Relaxed structures from a DFT study of a Si dangling bond (backed by three O) near the interface of SiO2 on Si0.5Ge0.5(001) strained to Si

They can include metastable forms and reference structures, such as a clean host or a free molecule. Learned potentials proposed many of the starting structures, and made any amorphous part.

A reaction's end (Ge44H7O70Si89, net moment 1 μB), relaxed in r2SCAN:
210
Lattice="10.8886 0 0 0 10.8886 0 0.5626 0.159 30.5215" pbc="T T T"
O 2.863 8.154 0.137
O 8.38 2.663 0.25
Si 4.401 4.156 0.638
Si 1.688 7.083 0.59
Si 3.935 9.315 0.628
Si 1.324 1.231 0.705
Si 7.284 1.54 0.766
Si 9.452 3.777 0.835
Si 7.504 7.348 0.763
Si 9.138 9.107 0.753
Si 2.797 5.395 1.873
Ge 5.621 8.225 1.944
Si 8.318 5.492 1.994
Ge 0.14 8.233 1.967
Si 2.814 10.873 2.007
Ge 5.725 2.803 2.051
Si 8.277 10.821 2.125
Ge 0.106 2.623 2.172
Ge 4.206 6.762 3.31
Ge 4.222 1.387 3.36
Si 1.533 4.075 3.395
Ge 9.716 6.789 3.43
Si 1.493 9.551 3.435
Si 7.027 4.159 3.476
Si 6.878 9.549 3.488
Ge 9.622 1.263 3.564
Si 2.879 8.173 4.747
Si 2.89 2.762 4.791
Ge 5.559 5.432 4.833
Si 8.308 8.188 4.797
Si 8.325 2.763 4.86
Ge 0.173 5.391 4.852
Ge 0.148 10.807 4.933
Ge 5.533 10.896 4.874
Ge 1.552 1.38 6.228
Si 4.198 4.081 6.239
Ge 1.572 6.812 6.216
Ge 6.977 6.821 6.226
Si 4.157 9.508 6.223
Ge 6.966 1.392 6.251
Si 9.668 4.065 6.263
Si 9.614 9.481 6.276
Si 2.873 5.419 7.645
Si 8.303 5.406 7.624
Ge 0.152 8.165 7.644
Ge 5.58 8.211 7.637
Si 2.842 10.851 7.632
Si 8.293 10.863 7.647
Ge 0.164 2.74 7.67
Ge 5.588 2.77 7.66
Ge 4.184 1.355 9.019
Ge 9.653 6.763 9.036
Ge 9.638 1.345 9.069
Si 1.552 4.079 9.059
Si 6.987 4.093 9.064
Ge 4.208 6.806 9.063
Si 1.513 9.525 9.051
Si 6.952 9.546 9.057
Si 8.304 8.167 10.398
Si 2.892 2.743 10.45
Si 8.309 2.752 10.476
Ge 5.607 5.417 10.477
Ge 11.037 5.38 10.458
Si 2.858 8.206 10.456
Ge 11.028 10.84 10.482
Ge 5.556 10.889 10.452
Si 9.6 9.477 11.822
Ge 1.566 1.355 11.858
Ge 6.918 1.401 11.879
Si 4.226 4.069 11.872
Si 9.668 4.063 11.889
Ge 1.544 6.777 11.85
Ge 7.012 6.813 11.873
Si 4.174 9.569 11.861
Ge 10.962 8.113 13.215
Ge 5.592 8.244 13.205
Si 8.223 10.802 13.178
Ge 11.075 2.725 13.27
Si 2.914 5.41 13.26
Si 8.347 5.413 13.291
Si 2.869 10.886 13.327
Ge 5.566 2.792 13.378
Ge 9.61 1.243 14.506
Ge 4.274 6.847 14.628
Si 1.463 9.439 14.559
Si 1.597 4.072 14.661
Si 7.027 4.144 14.747
Si 6.92 9.537 14.678
Ge 4.178 1.392 14.829
Ge 9.647 6.774 14.768
Si 10.94 10.715 15.865
Si 8.383 2.654 15.969
Si 2.808 8.164 15.97
Ge 11.134 5.379 16.102
Ge 5.823 5.706 16.124
Si 8.273 8.233 16.088
Si 3.028 2.99 16.226
Ge 5.623 10.884 16.184
O 1.089 0.885 16.568
Si 10.087 3.598 17.256
Si 7.325 1.161 17.423
Si 4.241 4.596 17.362
Si 1.838 6.576 17.399
Si 3.982 9.598 17.363
Si 9.449 9.748 17.378
Si 0.813 1.989 17.723
O 2.306 2.644 17.718
Ge 6.95 7.178 17.78
O 3.077 5.63 17.914
O 8.421 10.924 17.921
H 3.066 10.549 18.054
O 5.028 3.97 18.644
H 9.656 3.988 18.61
O 6.825 2.006 18.728
O 1.127 7.206 18.721
O 10.01 8.959 18.708
Si 5.342 8.546 18.893
O 11.236 1.174 19.043
Si 6.34 3.402 19.389
O 7.561 4.477 19.43
O 9.613 6.409 19.471
Si 10.654 7.664 19.454
Si 8.028 6.03 19.657
O 5.95 9.835 19.738
O 4.751 7.522 20.042
Si 10.948 1.213 20.631
O 5.875 3.099 20.891
O 9.357 1.154 20.992
O 11.066 8.124 20.95
O 0.693 2.589 21.16
O 7.761 6.342 21.244
Si 5.661 10.393 21.237
O 4.674 0.778 21.303
O 0.73 10.761 21.265
O 3.282 2.96 21.508
Si 4.74 2.337 21.741
Si 4.567 7.658 21.651
O 1.61 4.954 21.886
Si 10.962 9.423 21.909
O 7.064 10.87 21.855
O 3.042 7.267 22.015
Si 8.619 0.238 22.122
Si 1.803 3.335 22.056
O 4.949 9.185 22.065
O 9.381 9.699 22.162
O 5.524 6.651 22.465
Si 7.028 6.107 22.677
Si 2.332 6.057 22.823
O 7.021 4.545 23.126
O 5.234 2.53 23.275
O 0.812 9.141 23.31
O 8.759 0.966 23.55
O 1.54 2.812 23.559
O 3.479 5.235 23.617
O 1.319 6.652 23.924
O 7.694 6.962 23.881
Si 6.235 3.506 24.101
H 2.001 3.205 24.308
Si 0.662 8.023 24.468
O 10.007 7.738 24.755
Si 8.117 1.21 25.004
O 7.238 2.569 24.953
O 5.375 4.383 25.157
Si 3.942 5.117 25.151
Si 8.575 7.21 25.216
O 7.204 10.805 25.42
H 4.694 1.513 25.637
H 3.484 10.651 25.679
O 2.787 4.192 25.821
O 4.058 6.58 25.818
O 1.359 8.52 25.818
O 9.344 1.433 26.029
O 8.722 5.807 26.029
O 7.945 8.357 26.183
O 5.427 8.856 26.199
O 2.773 10.735 26.319
Si 6.886 9.561 26.421
O 0.777 2.703 26.662
Si 4.554 7.668 26.912
Si 2.12 9.394 26.944
Si 10.182 2.235 27.148
Si 2.059 3.567 27.122
O 9.373 3.606 27.497
Si 8.984 5.185 27.503
O 3.26 8.395 27.559
O 3.136 2.637 27.879
O 5.302 4.175 27.925
O 6.92 10.181 27.923
O 5.441 6.856 28.007
O 1.648 4.797 28.078
O 1.073 9.907 28.058
O 10.2 6.036 28.192
O 5.414 1.475 28.267
O 10.382 1.186 28.375
O 7.622 5.357 28.352
Si 4.593 2.84 28.535
Si 6.037 5.467 28.601
Si 6.172 0.24 29.003
Si 0.6 5.539 29.053
Si 11.035 10.756 29.074
O 9.91 9.761 29.7
O 1.41 6.733 29.785
O 5.106 10.22 29.821
H 7.767 7.281 29.853
O 7.265 0.907 29.983
O 4.457 3.14 30.123
O 10.929 4.466 30.115
H 2.46 2.302 30.24
O 5.753 5.411 30.204
O 0.99 0.316 30.373

A reaction's end (Ge44H7O70Si89, net moment 1 μB), relaxed in r2SCAN:
210
Lattice="10.8886 0 0 0 10.8886 0 0.5626 0.159 30.5215" pbc="T T T"
O 2.861 8.157 0.097
O 8.379 2.66 0.253
Si 4.389 4.104 0.629
Si 1.704 7.074 0.595
Si 3.929 9.306 0.641
Si 1.324 1.264 0.741
Si 7.289 1.546 0.807
Si 7.489 7.342 0.778
Si 9.122 9.079 0.759
Si 9.422 3.779 0.888
Si 2.799 5.372 1.854
Si 8.288 5.485 2.015
Ge 0.13 8.214 1.956
Ge 5.612 8.228 1.951
Si 2.808 10.869 2.001
Ge 5.708 2.787 2.066
Si 8.278 10.798 2.121
Ge 0.094 2.633 2.2
Ge 4.196 6.752 3.303
Ge 4.206 1.375 3.372
Si 1.538 4.076 3.397
Ge 9.701 6.783 3.433
Si 1.484 9.537 3.421
Si 7.009 4.153 3.486
Si 6.879 9.541 3.49
Ge 9.605 1.25 3.572
Si 2.866 8.164 4.73
Si 2.881 2.76 4.788
Ge 0.166 5.381 4.849
Ge 5.546 5.424 4.838
Si 8.3 8.188 4.788
Si 8.307 2.76 4.854
Ge 0.142 10.79 4.926
Ge 5.528 10.88 4.874
Ge 1.546 1.371 6.221
Ge 6.959 1.384 6.25
Si 4.184 4.073 6.241
Ge 1.565 6.806 6.211
Ge 6.976 6.817 6.223
Si 4.144 9.492 6.214
Si 9.655 4.053 6.256
Si 9.602 9.472 6.271
Si 2.859 5.409 7.637
Si 8.293 5.393 7.611
Ge 0.142 8.161 7.633
Ge 5.57 8.204 7.626
Si 2.833 10.837 7.619
Si 8.28 10.851 7.636
Ge 0.152 2.732 7.658
Ge 5.577 2.766 7.652
Ge 4.171 1.347 9.007
Si 1.54 4.07 9.047
Ge 9.638 6.758 9.022
Si 1.504 9.518 9.039
Si 6.942 9.538 9.046
Ge 9.624 1.339 9.057
Si 6.98 4.085 9.052
Ge 4.195 6.799 9.052
Si 2.879 2.736 10.437
Ge 11.025 5.373 10.443
Si 2.848 8.203 10.44
Si 8.293 8.163 10.385
Ge 5.545 10.881 10.438
Si 8.299 2.748 10.461
Ge 5.596 5.407 10.461
Ge 11.015 10.831 10.467
Ge 1.554 1.348 11.845
Ge 1.535 6.772 11.833
Si 9.587 9.472 11.811
Si 4.16 9.565 11.846
Ge 6.91 1.394 11.865
Si 4.215 4.06 11.858
Si 9.655 4.059 11.874
Ge 7 6.806 11.858
Si 2.904 5.405 13.239
Ge 10.955 8.112 13.198
Ge 5.58 8.242 13.187
Si 8.214 10.798 13.168
Ge 11.063 2.723 13.252
Si 8.333 5.407 13.275
Si 2.857 10.88 13.313
Ge 5.555 2.785 13.364
Ge 9.599 1.245 14.496
Si 1.45 9.439 14.548
Si 1.586 4.072 14.639
Ge 4.259 6.847 14.609
Si 7.013 4.142 14.732
Ge 9.635 6.775 14.746
Si 6.903 9.537 14.664
Ge 4.164 1.386 14.816
Si 10.927 10.716 15.854
Si 8.362 2.652 15.959
Si 2.796 8.162 15.958
Ge 11.124 5.385 16.077
Ge 5.808 5.708 16.104
Si 8.26 8.235 16.065
Si 3.019 2.995 16.2
Ge 5.607 10.879 16.18
O 1.076 0.864 16.59
Si 10.072 3.608 17.225
Si 4.229 4.598 17.341
Si 7.31 1.158 17.419
Si 1.83 6.572 17.38
Si 3.967 9.587 17.364
Si 9.429 9.748 17.355
Si 0.8 2.012 17.697
O 2.295 2.657 17.697
Ge 6.935 7.186 17.757
O 3.069 5.63 17.911
O 8.408 10.922 17.923
H 3.057 10.536 18.067
O 5.012 3.962 18.628
H 9.664 3.99 18.591
O 6.809 1.995 18.738
O 1.119 7.199 18.713
O 9.997 8.96 18.69
Si 5.34 8.55 18.896
O 11.222 1.252 19.053
Si 6.328 3.405 19.367
O 7.555 4.473 19.404
Si 10.642 7.664 19.424
O 9.602 6.41 19.468
Si 8.012 6.031 19.613
O 5.922 9.864 19.735
O 4.803 7.532 20.091
Si 10.925 1.277 20.628
O 5.864 3.138 20.886
O 11.054 8.14 20.926
O 9.334 1.23 21.002
O 0.677 2.634 21.207
O 7.727 6.336 21.206
Si 5.625 10.451 21.213
O 0.687 10.803 21.243
O 4.624 0.83 21.284
O 3.269 3.041 21.53
Si 4.721 2.385 21.728
Si 4.605 7.708 21.688
Si 10.905 9.457 21.842
O 7.019 10.962 21.833
O 1.574 5.017 21.958
Si 8.582 0.277 22.083
Si 1.788 3.392 22.084
O 3.077 7.306 22.053
O 4.938 9.252 22.08
O 9.318 9.722 22.071
O 5.577 6.754 22.566
Si 7.07 6.142 22.668
Si 2.338 6.121 22.858
O 7.015 4.588 23.154
O 5.223 2.554 23.27
O 0.724 9.203 23.272
O 8.745 0.928 23.552
O 1.552 2.861 23.596
O 3.47 5.269 23.648
O 7.883 6.973 23.811
O 1.366 6.765 23.988
Si 6.231 3.52 24.093
H 1.985 3.316 24.324
Si 0.69 8.146 24.47
O 7.231 2.57 24.94
Si 8.109 1.212 24.995
O 10.091 7.85 24.974
O 5.363 4.372 25.171
Si 3.954 5.138 25.167
Si 8.631 7.225 25.217
O 7.182 10.823 25.458
O 1.511 8.822 25.706
O 4.108 6.617 25.812
O 2.777 4.261 25.873
O 9.356 1.423 26.003
O 8.762 5.817 26.012
O 7.848 8.316 26.143
O 5.353 8.975 26.333
H 4.108 10.422 26.428
Si 6.901 9.579 26.463
O 3.183 10.718 26.608
O 0.823 2.63 26.66
Si 4.582 7.645 26.958
H 3.168 0.715 27.06
Si 10.191 2.219 27.128
Si 2.085 3.524 27.135
Si 2.137 9.353 27.062
O 9.414 3.603 27.443
Si 9.038 5.182 27.482
O 3.234 8.316 27.604
O 3.219 2.491 27.724
O 5.346 4.132 27.89
O 5.484 6.821 28.005
O 7.003 10.161 27.967
O 10.299 5.996 28.125
O 1.124 10.031 28.06
O 5.428 1.394 28.202
O 1.704 4.646 28.207
O 7.669 5.338 28.323
O 10.353 1.184 28.365
Si 4.65 2.789 28.497
Si 6.086 5.417 28.602
Si 6.211 0.212 29.039
Si 0.632 5.497 29.093
Si 11.001 10.794 29.128
O 1.457 6.717 29.75
O 9.93 9.728 29.678
O 5.109 10.193 29.796
H 7.739 7.261 29.869
O 7.254 0.952 29.991
O 4.455 3.097 30.061
H 2.438 2.31 30.232
O 10.872 4.497 30.15
O 5.774 5.342 30.183
O 0.962 0.364 30.394

A reaction's end (Ge44H7O70Si89, net moment 1 μB), relaxed in r2SCAN:
210
Lattice="10.8886 0 0 0 10.8886 0 0.5626 0.159 30.5215" pbc="T T T"
O 2.861 8.157 0.128
O 8.378 2.667 0.247
Si 4.398 4.157 0.637
Si 1.687 7.086 0.583
Si 3.934 9.317 0.62
Si 1.321 1.238 0.707
Si 9.139 9.108 0.743
Si 7.282 1.543 0.758
Si 9.448 3.781 0.834
Si 7.503 7.35 0.756
Si 2.795 5.398 1.87
Ge 5.62 8.227 1.938
Ge 5.724 2.804 2.047
Si 8.315 5.496 1.992
Ge 0.139 8.234 1.962
Si 2.813 10.875 2.001
Si 8.277 10.823 2.116
Ge 0.103 2.629 2.174
Ge 4.205 6.765 3.306
Ge 4.221 1.389 3.356
Si 1.532 4.081 3.394
Ge 9.715 6.792 3.426
Si 1.492 9.553 3.43
Si 7.026 4.16 3.473
Si 6.878 9.552 3.481
Ge 9.619 1.264 3.56
Si 2.878 8.176 4.743
Si 2.89 2.765 4.787
Ge 5.558 5.434 4.83
Si 8.307 8.192 4.793
Si 8.324 2.765 4.857
Ge 0.172 5.396 4.851
Ge 0.147 10.809 4.929
Ge 5.533 10.899 4.869
Ge 1.552 1.382 6.225
Ge 6.965 1.394 6.248
Si 4.197 4.083 6.236
Ge 1.572 6.816 6.214
Ge 6.976 6.824 6.223
Si 4.158 9.511 6.219
Si 9.667 4.067 6.26
Si 9.614 9.484 6.272
Si 2.873 5.422 7.643
Si 8.303 5.408 7.621
Ge 0.152 8.168 7.642
Ge 5.58 8.214 7.634
Si 2.842 10.854 7.629
Si 8.293 10.866 7.645
Ge 0.164 2.743 7.667
Ge 5.588 2.773 7.658
Ge 4.185 1.357 9.017
Ge 9.653 6.765 9.033
Si 1.514 9.528 9.049
Ge 9.639 1.348 9.067
Si 1.552 4.082 9.056
Si 6.988 4.095 9.062
Ge 4.209 6.809 9.06
Si 6.953 9.549 9.055
Si 2.893 2.745 10.448
Si 8.305 8.17 10.396
Si 8.311 2.755 10.474
Ge 5.608 5.42 10.474
Ge 11.038 5.383 10.457
Si 2.859 8.209 10.454
Ge 11.029 10.843 10.48
Ge 5.557 10.892 10.451
Ge 1.545 6.78 11.849
Si 9.601 9.48 11.82
Ge 1.568 1.358 11.857
Ge 6.92 1.403 11.878
Si 4.227 4.073 11.87
Si 9.669 4.066 11.887
Ge 7.013 6.816 11.872
Si 4.176 9.571 11.86
Ge 10.963 8.116 13.215
Ge 5.593 8.246 13.205
Si 8.226 10.805 13.177
Ge 11.077 2.728 13.268
Si 2.915 5.413 13.259
Si 8.348 5.416 13.29
Si 2.871 10.889 13.326
Ge 5.568 2.796 13.376
Ge 9.614 1.244 14.505
Ge 4.276 6.849 14.628
Si 1.464 9.442 14.559
Si 1.599 4.076 14.66
Si 7.029 4.147 14.746
Si 6.924 9.538 14.677
Ge 4.18 1.396 14.826
Ge 9.649 6.776 14.768
Si 10.942 10.717 15.868
Si 8.387 2.656 15.966
Si 2.81 8.167 15.97
Ge 11.135 5.381 16.103
Ge 5.825 5.708 16.125
Si 8.274 8.234 16.091
Si 3.031 2.993 16.224
Ge 5.628 10.889 16.179
O 1.088 0.884 16.577
Si 10.088 3.6 17.257
Si 7.33 1.164 17.421
Si 4.243 4.599 17.364
Si 1.839 6.58 17.401
Si 3.985 9.607 17.356
Si 9.45 9.748 17.381
Si 0.817 1.993 17.729
O 2.309 2.649 17.716
Ge 6.95 7.18 17.783
O 3.077 5.632 17.914
O 8.424 10.927 17.921
H 3.07 10.558 18.047
O 5.029 3.974 18.646
H 9.652 3.991 18.609
O 6.829 2.013 18.723
O 1.127 7.208 18.724
O 10.012 8.961 18.713
Si 5.338 8.551 18.886
O 0.363 1.186 19.058
Si 6.34 3.403 19.391
O 7.559 4.482 19.44
O 9.612 6.41 19.473
Si 10.655 7.664 19.459
Si 8.028 6.034 19.666
O 5.948 9.832 19.741
O 4.727 7.525 20.021
Si 10.948 1.201 20.641
O 5.876 3.089 20.89
O 9.354 1.131 20.983
O 11.064 8.116 20.958
O 0.683 2.565 21.209
Si 5.658 10.379 21.244
O 4.677 0.769 21.314
O 7.769 6.348 21.255
O 0.733 10.748 21.272
O 3.281 2.949 21.495
Si 4.549 7.646 21.631
Si 4.741 2.33 21.744
O 1.598 4.927 21.923
Si 10.965 9.413 21.92
O 7.064 10.847 21.864
O 3.026 7.246 21.998
Si 8.618 0.227 22.125
Si 1.813 3.311 22.079
O 4.939 9.167 22.057
O 9.387 9.693 22.181
O 5.503 6.623 22.427
Si 7.009 6.104 22.674
Si 2.337 6.043 22.832
O 7.018 4.542 23.122
O 5.226 2.537 23.277
O 0.822 9.134 23.323
O 8.764 0.978 23.541
O 1.608 2.773 23.591
O 3.49 5.226 23.62
O 1.346 6.647 23.948
O 7.623 6.967 23.9
Si 6.232 3.507 24.103
H 2.036 3.237 24.32
Si 0.64 8.001 24.464
O 9.977 7.686 24.652
Si 8.118 1.216 24.996
O 7.24 2.574 24.951
O 5.383 4.393 25.163
Si 3.946 5.12 25.157
Si 8.557 7.21 25.199
O 7.22 10.808 25.411
H 2.313 0.304 25.55
H 4.578 1.507 25.644
O 2.788 4.19 25.823
O 4.039 6.583 25.822
O 1.24 8.498 25.863
O 9.352 1.444 26.018
O 8.717 5.815 26.023
O 2.823 10.626 26.133
O 7.998 8.383 26.177
O 5.476 8.818 26.18
Si 6.904 9.563 26.41
O 0.784 2.683 26.655
Si 4.553 7.686 26.894
Si 2.091 9.401 26.898
Si 10.177 2.244 27.148
Si 2.053 3.572 27.123
O 9.381 3.621 27.491
Si 8.971 5.197 27.499
O 3.266 8.456 27.513
O 3.12 2.636 27.887
O 5.278 4.182 27.923
O 6.922 10.188 27.912
O 5.404 6.862 28.015
O 1.093 9.954 28.046
O 1.62 4.803 28.063
O 10.179 6.048 28.203
O 5.407 1.48 28.266
O 7.6 5.361 28.334
O 10.369 1.197 28.377
Si 4.584 2.841 28.535
Si 6.015 5.475 28.595
Si 6.172 0.243 28.993
Si 0.585 5.548 29.051
Si 11.035 10.769 29.07
O 9.92 9.758 29.688
O 1.41 6.736 29.776
H 7.764 7.278 29.847
O 5.109 10.22 29.814
O 7.265 0.911 29.974
O 4.451 3.141 30.123
O 10.927 4.473 30.116
H 2.455 2.309 30.242
O 5.748 5.412 30.202
O 0.977 0.33 30.377

A reaction's end (Ge44H7O70Si89, net moment 1 μB), relaxed in HSE06:
210
Lattice="10.8886 0 0 0 10.8886 0 0.5626 0.159 30.5215" pbc="T T T"
O 2.864 8.132 0.167
O 8.376 2.653 0.273
Si 4.401 4.147 0.641
Si 1.701 7.055 0.631
Si 3.937 9.296 0.646
Si 1.328 1.21 0.716
Si 7.28 1.527 0.771
Si 7.516 7.333 0.777
Si 9.153 9.092 0.752
Si 9.453 3.758 0.854
Si 2.815 5.379 1.901
Si 8.322 5.478 2.008
Ge 0.141 8.216 1.985
Ge 5.63 8.208 1.955
Si 2.807 10.847 2.021
Ge 5.719 2.786 2.055
Si 8.281 10.805 2.12
Ge 0.115 2.606 2.185
Ge 4.215 6.753 3.327
Ge 4.215 1.373 3.364
Si 1.538 4.062 3.408
Ge 9.713 6.776 3.443
Si 7.025 4.145 3.479
Si 1.493 9.533 3.451
Si 6.885 9.538 3.49
Ge 9.62 1.246 3.567
Si 2.892 2.749 4.799
Ge 5.564 5.418 4.843
Si 2.882 8.161 4.757
Si 8.307 8.18 4.801
Si 8.324 2.751 4.859
Ge 0.177 5.38 4.859
Ge 0.145 10.793 4.941
Ge 5.534 10.886 4.872
Ge 1.551 1.37 6.233
Si 4.196 4.071 6.244
Ge 1.574 6.801 6.223
Ge 6.978 6.813 6.232
Si 4.158 9.501 6.225
Ge 6.965 1.382 6.251
Si 9.665 4.054 6.262
Si 9.61 9.471 6.281
Si 2.874 5.409 7.648
Si 8.305 5.396 7.623
Ge 0.151 8.156 7.644
Ge 5.579 8.204 7.638
Si 2.843 10.841 7.632
Si 8.291 10.854 7.647
Ge 0.161 2.733 7.67
Ge 5.588 2.762 7.66
Ge 4.183 1.349 9.017
Ge 9.651 6.756 9.034
Si 1.512 9.518 9.047
Ge 9.634 1.34 9.068
Si 1.55 4.072 9.057
Si 6.988 4.086 9.06
Ge 4.205 6.801 9.063
Si 6.951 9.541 9.056
Si 2.889 2.738 10.445
Si 8.302 8.163 10.392
Ge 5.555 10.886 10.449
Si 8.305 2.748 10.472
Ge 5.607 5.411 10.47
Ge 11.037 5.377 10.455
Si 2.854 8.204 10.451
Ge 11.026 10.834 10.475
Ge 1.541 6.777 11.847
Si 9.596 9.475 11.813
Ge 1.564 1.35 11.85
Ge 6.915 1.399 11.878
Si 4.222 4.065 11.862
Si 9.661 4.062 11.878
Ge 7.008 6.811 11.866
Si 4.166 9.569 11.852
Si 2.915 5.409 13.247
Ge 10.959 8.117 13.209
Ge 5.583 8.243 13.191
Si 8.221 10.796 13.169
Ge 11.069 2.724 13.253
Si 8.342 5.411 13.279
Si 2.866 10.883 13.319
Ge 5.557 2.791 13.372
Ge 9.608 1.244 14.492
Si 1.593 4.072 14.637
Ge 4.268 6.848 14.618
Si 1.462 9.444 14.555
Si 7.018 4.149 14.733
Si 6.908 9.537 14.663
Ge 4.168 1.388 14.823
Ge 9.637 6.778 14.752
Si 8.37 2.655 15.943
Si 10.934 10.719 15.854
Si 2.806 8.165 15.964
Ge 11.131 5.384 16.068
Ge 5.82 5.715 16.113
Si 8.251 8.229 16.068
Si 3.014 2.994 16.205
Ge 5.615 10.877 16.177
O 1.071 0.867 16.596
Si 10.074 3.609 17.213
Si 4.232 4.597 17.339
Si 9.429 9.745 17.342
Si 7.319 1.165 17.405
Si 1.832 6.571 17.378
Si 3.98 9.589 17.367
Si 0.795 2.01 17.707
O 2.287 2.659 17.69
Ge 6.943 7.184 17.777
O 3.071 5.629 17.892
O 8.416 10.928 17.889
H 3.062 10.545 18.045
O 5.026 3.964 18.61
H 9.641 4.013 18.562
O 6.823 2.015 18.704
O 1.109 7.196 18.694
O 9.997 8.944 18.655
Si 5.345 8.557 18.908
O 11.206 1.256 19.053
Si 6.332 3.406 19.367
O 7.553 4.479 19.406
Si 10.641 7.666 19.419
O 9.603 6.413 19.465
Si 8.022 6.026 19.651
O 5.932 9.863 19.733
O 4.8 7.531 20.073
Si 10.926 1.273 20.636
O 5.858 3.119 20.866
O 11.055 8.16 20.902
O 9.342 1.224 21.015
O 0.685 2.629 21.193
O 7.758 6.321 21.238
Si 5.641 10.436 21.226
O 0.698 10.803 21.237
O 4.648 0.813 21.273
O 3.273 2.998 21.507
Si 4.729 2.363 21.731
Si 4.609 7.694 21.678
Si 10.92 9.459 21.848
O 7.041 10.937 21.828
O 1.609 4.995 21.918
O 3.085 7.284 22.022
Si 8.594 0.275 22.108
Si 1.806 3.379 22.064
O 4.951 9.23 22.064
O 9.339 9.728 22.081
O 5.583 6.732 22.527
Si 7.07 6.131 22.696
Si 2.352 6.101 22.836
O 7.011 4.578 23.163
O 5.231 2.562 23.252
O 0.746 9.185 23.259
O 8.748 0.937 23.563
O 1.566 2.854 23.577
O 3.477 5.266 23.639
O 1.34 6.728 23.921
O 7.835 6.966 23.857
Si 6.219 3.513 24.104
H 2.335 1.133 24.332
H 1.96 3.329 24.317
Si 0.694 8.107 24.449
O 2.953 0.615 24.858
O 7.222 2.565 24.937
O 10.086 7.794 24.904
H 2.544 10.64 24.934
Si 8.092 1.205 25.007
O 5.35 4.367 25.172
Si 3.929 5.114 25.171
Si 8.625 7.236 25.242
O 7.187 10.81 25.439
O 1.517 8.762 25.677
O 2.751 4.201 25.819
O 4.035 6.566 25.852
O 9.323 1.444 26.025
O 8.755 5.834 26.056
O 7.931 8.372 26.168
O 5.418 8.836 26.234
Si 6.861 9.564 26.429
O 0.763 2.688 26.667
Si 4.541 7.661 26.932
Si 10.165 2.229 27.148
Si 2.045 3.554 27.121
Si 1.661 8.622 27.305
O 9.371 3.607 27.497
Si 8.984 5.184 27.522
O 3.249 8.374 27.6
O 3.127 2.636 27.877
O 5.302 4.158 27.936
O 6.904 10.178 27.933
O 5.428 6.837 28.02
O 1.111 9.986 28.014
O 1.624 4.78 28.08
O 5.389 1.462 28.292
O 7.611 5.349 28.347
O 10.184 6.018 28.251
O 10.357 1.175 28.37
Si 4.58 2.833 28.542
Si 6.029 5.453 28.606
Si 6.159 0.232 29.016
Si 0.599 5.514 29.079
Si 11.035 10.761 29.067
O 9.944 9.73 29.695
O 1.429 6.686 29.829
O 5.112 10.207 29.85
H 7.779 7.253 29.871
O 7.255 0.903 29.989
O 4.431 3.15 30.124
O 10.94 4.44 30.142
O 5.757 5.395 30.21
H 2.498 2.27 30.266
O 0.978 0.327 30.368
